Relaxed surfaces of CsLi2Sb (Pmmn)

Miller indices refer to the conventional cell with roughly a = 4.8 Å, b = 7.5 Å, c = 7.0 Å. A slab's termination, or an adsorbate's site, needn't be the most stable one. Unless it was free, the lattice is the bulk crystal's, which may come from another functional.

A (111) slab (6 Cs, 12 Li and 6 Sb atoms), relaxed in r2SCAN+rVV10:
24
Lattice="8.4786 0 0 2.7104 8.456 0 0 0 26.1233" pbc="T T F"
Li 5.69 1.124 8.38
Li 7.517 4.922 8.469
Cs 2.948 7.528 9.081
Sb 7.002 7.458 9.179
Cs 2.617 2.736 9.943
Sb 7.117 2.735 10.023
Li 5.793 5.245 10.405
Li 5.507 0.655 11.047
Li 5.864 7.707 11.712
Li 5.378 3.183 12.225
Sb 4.098 5.665 12.533
Cs 8.597 5.56 12.584
Cs 8.36 1.047 13.539
Sb 4.381 0.943 13.591
Li 3.101 3.424 13.898
Li 5.325 7.356 14.411
Li 2.972 5.952 15.077
Li 2.686 1.362 15.718
Sb 1.361 3.872 16.1
Cs 5.861 3.871 16.18
Sb 4.187 7.606 16.944
Cs 8.241 7.535 17.042
Li 0.962 1.685 17.655
Li 2.788 5.484 17.744

A (001) slab (4 Cs, 8 Li and 4 Sb atoms), relaxed in r2SCAN+rVV10:
16
Lattice="4.7938 0 0 0 7.4746 0 0 0 28.9575" pbc="T T F"
Cs 1.198 5.606 8.472
Sb 1.198 1.869 10.127
Li 3.595 0.518 10.384
Li 3.595 3.22 10.384
Li 1.198 4.177 11.632
Li 1.198 7.035 11.632
Sb 3.595 5.606 11.893
Cs 3.595 1.869 13.76
Cs 1.198 5.606 15.197
Sb 1.198 1.869 17.064
Li 3.595 0.44 17.326
Li 3.595 3.297 17.326
Li 1.198 4.255 18.573
Li 1.198 6.957 18.573
Sb 3.595 5.606 18.831
Cs 3.595 1.869 20.486

A (010) slab (4 Cs, 8 Li and 4 Sb atoms), relaxed in r2SCAN+rVV10:
16
Lattice="4.7938 0 0 0 6.9933 0 0 0 30.3822" pbc="T T F"
Li 1.198 4.42 8.323
Cs 1.198 0.848 9.506
Sb 3.595 4.455 9.562
Li 1.198 4.105 11.014
Li 3.595 2.938 11.923
Sb 1.198 2.535 13.319
Cs 3.595 6.3 13.324
Li 3.595 2.94 14.713
Li 1.198 4.054 15.67
Cs 1.198 0.693 17.058
Sb 3.595 4.459 17.063
Li 1.198 4.055 18.459
Li 3.595 2.888 19.368
Sb 1.198 2.538 20.82
Cs 3.595 6.146 20.876
Li 3.595 2.573 22.059

A (011) slab (6 Cs, 12 Li and 6 Sb atoms), relaxed in r2SCAN+rVV10:
24
Lattice="4.7938 0 0 0 10.2361 0 0 0 30.2309" pbc="T T F"
Li 1.198 2.613 8.184
Cs 3.595 6.276 8.397
Sb 3.595 2.428 9.443
Li 3.595 9.827 9.665
Li 1.198 0.96 10.123
Sb 1.198 8.474 10.543
Cs 1.198 4.531 11.824
Li 3.595 7.86 11.823
Cs 3.595 0.878 13.302
Li 1.198 7.85 13.281
Sb 3.595 7.151 14.544
Li 3.595 4.386 15.022
Li 1.198 5.85 15.209
Sb 1.198 3.085 15.687
Cs 1.198 9.358 16.929
Li 3.595 2.386 16.95
Li 1.198 2.376 18.408
Cs 3.595 5.705 18.407
Sb 3.595 1.763 19.688
Li 3.595 9.276 20.108
Li 1.198 0.409 20.566
Sb 1.198 7.808 20.788
Cs 1.198 3.96 21.833
Li 3.595 7.623 22.047

A (101) slab (6 Cs, 12 Li and 6 Sb atoms), relaxed in r2SCAN+rVV10:
24
Lattice="7.4746 0 0 0 8.4786 0 0 0 26.9016" pbc="T T F"
Li 3.91 2.779 8.35
Li 7.302 2.779 8.35
Cs 1.869 6.005 8.728
Sb 1.869 1.315 9.214
Sb 5.606 4.278 9.876
Cs 5.606 8.321 9.99
Li 0.497 3.064 10.913
Li 3.24 3.064 10.913
Li 4.187 5.388 12.102
Li 7.025 5.388 12.102
Cs 1.869 0.096 12.926
Sb 1.869 4.159 13.068
Sb 5.606 7.03 13.834
Cs 5.606 2.614 13.975
Li 0.45 5.801 14.8
Li 3.288 5.801 14.8
Li 4.234 8.125 15.988
Li 6.978 8.125 15.988
Cs 1.869 2.868 16.911
Sb 1.869 6.911 17.026
Sb 5.606 1.395 17.688
Cs 5.606 5.184 18.173
Li 0.173 8.41 18.552
Li 3.565 8.41 18.552

A (103) slab (10 Cs, 20 Li and 10 Sb atoms), relaxed in r2SCAN+rVV10:
40
Lattice="7.4746 0 0 0 15.9915 0 0 0 28.7392" pbc="T T F"
Cs 1.869 15.301 8.35
Li 3.963 12.378 9.331
Li 7.249 12.378 9.331
Sb 5.606 14.474 9.848
Cs 1.869 3.83 10.416
Sb 1.869 11.624 10.754
Li 4.24 0.695 11.092
Li 6.972 0.695 11.092
Li 0.463 13.979 11.375
Li 3.275 13.979 11.375
Sb 5.606 2.99 11.883
Cs 5.606 10.703 12.243
Sb 1.869 0.092 12.483
Cs 1.869 8.151 12.46
Li 0.438 2.367 13.244
Li 3.299 2.367 13.244
Li 4.247 5.069 13.236
Li 6.965 5.069 13.236
Cs 5.606 15.21 14.148
Sb 5.606 7.291 14.236
Sb 1.869 4.389 14.503
Cs 1.869 12.462 14.591
Li 0.509 6.611 15.503
Li 3.228 6.611 15.503
Li 4.175 9.313 15.495
Li 7.037 9.313 15.495
Cs 5.606 3.529 16.28
Sb 5.606 11.588 16.256
Cs 1.869 0.978 16.496
Sb 1.869 8.69 16.856
Li 4.2 13.693 17.364
Li 7.012 13.693 17.364
Li 0.502 10.986 17.647
Li 3.235 10.986 17.647
Sb 5.606 0.056 17.985
Cs 5.606 7.85 18.323
Sb 1.869 13.198 18.891
Li 0.225 15.294 19.408
Li 3.512 15.294 19.408
Cs 5.606 12.37 20.389

A (212) slab (12 Cs, 24 Li and 12 Sb atoms), relaxed in r2SCAN+rVV10:
48
Lattice="8.4786 0 0 2.7104 15.4634 0 0 0 28.7053" pbc="T T F"
Li 5.698 0.499 8.477
Cs 2.525 2.425 9.305
Li 5.726 4.487 9.448
Li 7.425 11.456 9.49
Cs 2.894 14.063 9.566
Sb 6.909 14.077 9.652
Sb 7.195 2.312 9.788
Li 5.676 7.793 10.216
Li 5.426 0.593 11.149
Sb 4.245 5.782 11.341
Cs 8.673 5.76 11.387
Cs 2.557 9.638 11.44
Li 5.764 12.2 11.364
Sb 7.093 9.66 11.502
Li 5.461 3.238 11.798
Li 5.805 14.884 12.093
Li 5.499 7.821 12.9
Li 3.098 3.841 13.14
Cs 8.383 1.429 13.383
Sb 4.106 13.049 13.396
Cs 8.581 12.967 13.405
Sb 4.366 1.398 13.605
Li 5.371 10.547 13.557
Li 3.129 6.588 13.832
Li 5.349 15.091 14.873
Sb 1.402 4.817 15.1
Li 3.108 11.131 15.148
Cs 5.864 4.786 15.322
Sb 4.372 8.63 15.309
Cs 8.377 8.711 15.301
Li 2.671 2.374 15.565
Li 2.98 13.858 15.805
Li 2.674 6.795 16.613
Li 8.785 2.977 16.907
Sb 9.864 12.018 17.203
Cs 5.574 0.455 17.318
Li 2.714 9.478 17.341
Cs 5.922 12.041 17.265
Sb 1.523 0.433 17.364
Li 8.821 5.622 17.557
Li 2.803 13.885 18.489
Sb 7.052 3.903 18.918
Sb 1.569 7.602 19.054
Cs 5.585 7.615 19.139
Li 9.532 10.222 19.215
Li 8.52 1.728 19.258
Cs 3.243 3.79 19.4
Li 8.549 5.716 20.228

A (112) slab (8 Cs, 16 Li and 8 Sb atoms), relaxed in r2SCAN+rVV10:
32
Lattice="8.8798 0 0 3.7039 10.6789 0 0 0 26.8147" pbc="T T F"
Li 9.093 1.703 8.367
Li 4.397 1.301 8.648
Cs 9.73 5.241 8.639
Sb 6.684 2.59 8.967
Li 4.234 3.709 9.753
Sb 2.211 1.62 10.172
Cs 11.761 9.615 10.319
Li 6.537 4.698 10.816
Li 8.613 2.727 10.897
Cs 7.1 8.701 11.33
Sb 4.057 5.954 11.391
Li 2.121 3.993 11.699
Li 10.478 6.655 12.486
Cs 5.3 1.923 12.735
Sb 8.525 4.723 12.825
Li 6.057 5.933 13.317
Li 3.939 7.795 13.498
Sb 10.351 9.005 13.99
Cs 0.992 1.126 14.08
Li 8.398 7.073 14.329
Li 7.875 9.735 15.115
Sb 5.939 7.775 15.424
Cs 2.896 5.027 15.485
Li 6.559 0.322 15.918
Li 3.459 9.03 15.998
Cs 7.115 4.114 16.496
Sb 4.081 1.43 16.643
Li 5.762 10.02 17.061
Sb 8.488 0.46 17.847
Li 1.895 1.749 18.167
Cs 9.145 8.487 18.175
Li 6.079 1.346 18.448
